Relaxed structures: Ag9In4 with Pt on 7 of 36 Ag sites and Sn on 6 of 16 In sites

The cell and atoms relaxed within their starting symmetry. The learned potential PET-MAD chose the sites of any additives.

The crystal (Ag29In10Pt7Sn6), relaxed in r2SCAN:
{"group": "Cm", "cell": {"a": 14.024, "b": 14.036, "c": 9.857, "beta": 90.39}, "sites": [["Ag", "2a", 0.0029, 0, 0.6416], ["Ag", "2a", 0.1045, 0, 0.8949], ["Ag", "2a", 0.1617, 0.5, 0.6719], ["Ag", "2a", 0.1802, 0, 0.1698], ["Ag", "2a", 0.3333, 0, 0.6789], ["Ag", "2a", 0.3931, 0.5, 0.8981], ["Ag", "2a", 0.4951, 0.5, 0.3662], ["Ag", "4b", 0.0005, 0.1764, 0.8339], ["Ag", "4b", 0.0012, 0.3382, 0.3288], ["Ag", "4b", 0.0013, 0.103, 0.1099], ["Ag", "4b", 0.1652, 0.3207, 0.8091], ["Ag", "4b", 0.1739, 0.3282, 0.497], ["Ag", "4b", 0.1783, 0.1717, 0.9947], ["Ag", "4b", 0.1797, 0.3258, 0.1864], ["Ag", "4b", 0.3211, 0.1803, 0.4987], ["Ag", "4b", 0.3234, 0.1599, 0.19], ["Ag", "4b", 0.3276, 0.3234, 0.0045], ["Ag", "4b", 0.338, 0.1809, 0.8099], ["In", "2a", 0.1384, 0.5, 0.3246], ["In", "2a", 0.1828, 0.5, 0.9781], ["In", "2a", 0.3218, 0, 0.9711], ["In", "2a", 0.3752, 0, 0.3804], ["In", "4b", 0.1613, 0.1323, 0.6739], ["In", "4b", 0.3668, 0.3413, 0.3221], ["In", "4b", 0.4983, 0.1245, 0.6375], ["Pt", "2a", 0.0067, 0.5, 0.8562], ["Pt", "2a", 0.1939, 0, 0.4688], ["Pt", "2a", 0.3018, 0.5, 0.4725], ["Pt", "2a", 0.3144, 0.5, 0.174], ["Pt", "2a", 0.4788, 0, 0.152], ["Pt", "4b", 0.4977, 0.3028, 0.5328], ["Sn", "4b", 0.0036, 0.3318, 0.0174], ["Sn", "4b", 0.1301, 0.1594, 0.3356], ["Sn", "4b", 0.3396, 0.3683, 0.668]]}
